Relaxed structures: Fd-3m Si(110) on F-43m GaN(110)

2 cells of Si(110) on 3 of GaN(110), with [001] along [1-1-2]; the film is strained by +1.4% and +1.4% in the plane and −0.6% along its normal. The learned potential PET-MAD placed the film on the substrate, for up to three pairs of terminations. DFT then relaxed up to 6 Å on each side of the interface, with the rest of the substrate held and the rest of the film rigid, and the same atoms of each slab alone.

The strained slab of Fd-3m Si(110) alone (H4Si48), relaxed in r2SCAN+rVV10:
52
Lattice="3.1795 4.4965 0 -6.359 4.4965 0 0 0 35.84" pbc="T T F"
Si 0.827 5.749 6.818
Si -2.344 8.011 6.809
Si 1.786 3.725 7.493
Si -1.402 5.98 7.494
Si -1.633 2.272 8.833
Si -4.807 4.527 8.832
Si 0.722 2.236 8.88
Si -2.451 4.48 8.88
Si 1.569 3.433 10.774
Si -1.606 5.679 10.774
Si 0.769 5.669 10.768
Si -2.412 7.917 10.764
Si -1.614 2.3 12.685
Si 0.762 2.289 12.685
Si -4.794 4.548 12.685
Si -2.418 4.537 12.685
Si 1.565 3.424 14.594
Si -1.614 5.672 14.594
Si 0.762 5.661 14.594
Si -2.418 7.909 14.594
Si -1.614 2.3 16.503
Si 0.762 2.289 16.503
Si -4.794 4.548 16.503
Si -2.418 4.537 16.503
Si 1.565 3.424 18.412
Si -1.614 5.672 18.412
Si 0.762 5.661 18.412
Si -2.418 7.909 18.412
Si -1.614 2.3 20.32
Si 0.762 2.289 20.321
Si -4.794 4.548 20.32
Si -2.418 4.537 20.321
Si 1.565 3.424 22.229
Si -1.614 5.672 22.229
Si 0.762 5.661 22.23
Si -2.418 7.909 22.23
Si -1.616 2.304 24.131
Si 0.76 2.288 24.131
Si -2.42 4.536 24.131
Si -4.796 4.552 24.131
Si 1.567 3.432 26.03
Si -1.612 5.68 26.03
Si 0.758 5.66 26.03
Si -2.421 7.908 26.03
Si -1.603 2.318 27.906
Si 0.751 2.278 27.906
Si -2.428 4.526 27.906
Si -4.783 4.567 27.906
H -2.089 1.637 29.146
H 1.234 2.961 29.144
H -5.268 3.886 29.146
H -1.945 5.209 29.144
